Computed properties of Sr2ZnIn3 (Cm)

This crystal was modelled from Sr2MgIn3 (Cm; itself a constructed crystal) by replacing Mg by Zn.

How was it computed?
The geometry is from r2SCAN (our DFT code, 500 eV cutoff) under symmetry constraints. Values from PBEsol (our DFT code) follow a separate relaxation.

Computing times, on virtual CPUs of a shared AMD EPYC server
Method | k-points | One run
r2SCAN (our DFT code) | 8×8×6 | 2.6 min on 1 CPU
PBEsol (our DFT code) | 8×8×6 | 94 s on 1 CPU
TPSS (VASP) | 8×8×6 | not given
OFR2 (VASP) | 8×8×6 | not given
HSE06 (our DFT code) | 7×7×5 | 85 s on 6 CPUs
One run is the wall time to compute the 6-atom cell from scratch, at fixed geometry with those k-points, plus any analysis of its bands, orbitals and charges, which differs between methods.

The plasma energy is the unscreened one, from the bands' slopes on the Fermi surface, which was sampled on a fine grid of its own, and not on the k-mesh. It is not the plasmon's energy, which is shifted by transitions between bands. Among metals that have been measured, Drude fits to optical data mostly come within 10% of such values for simple and noble metals. They are up to about 40% lower for transition metals and their compounds, and lower still for strongly correlated ones. The mean over directions is a root mean square. The resistivity is only the part that phonons cause in a perfect, ordered crystal, by the Boltzmann equation with harmonic phonons and no thermal expansion. In tests, half of 74 compounds measured 1.1 to 2 times r2SCAN's value, or 1.2 to 2.1 times PBEsol's, in part from their defects. A quarter measured more, carbides often several times as much, and a few about a third less than was computed. The mean over directions is the inverse of the mean conductivity, and is near a polycrystal's value.

Where are the atoms?
data_Sr2ZnIn3
_symmetry_space_group_name_H-M 'Cm'
_symmetry_Int_Tables_number 8
_cell_length_a 11.686
_cell_length_b 4.947
_cell_length_c 8.07
_cell_angle_alpha 90
_cell_angle_beta 133.64
_cell_angle_gamma 90
loop_
_atom_site_label
_atom_site_fract_x
_atom_site_fract_y
_atom_site_fract_z
Zn1 0.3773 0 0.5586
Sr1 0.0021 0 0.0006
Sr2 0.0907 0 0.5883
In1 0.3841 0 0.1983
In2 0.6941 0 0.9898
In3 0.7187 0 0.4063

What is known of its stability?
At 0 K, r2SCAN finds no imaginary vibration in a supercell of 48 atoms.

What does the calculation predict?
Property | Method and value
Formation energy (eV/atom) | r2SCAN gives −0.534, PBEsol gives −0.448
Volume per atom (Å³) | r2SCAN gives 28.13, PBEsol gives 27.14
Resistivity from phonons at 300 K (mean over directions), in μΩ cm | r2SCAN gives 34.0, PBEsol gives 34.3
Drude plasma energy (mean over directions), in eV | r2SCAN gives 3.30, PBEsol gives 3.34

It has no band gap in r2SCAN. It has none in HSE06 either.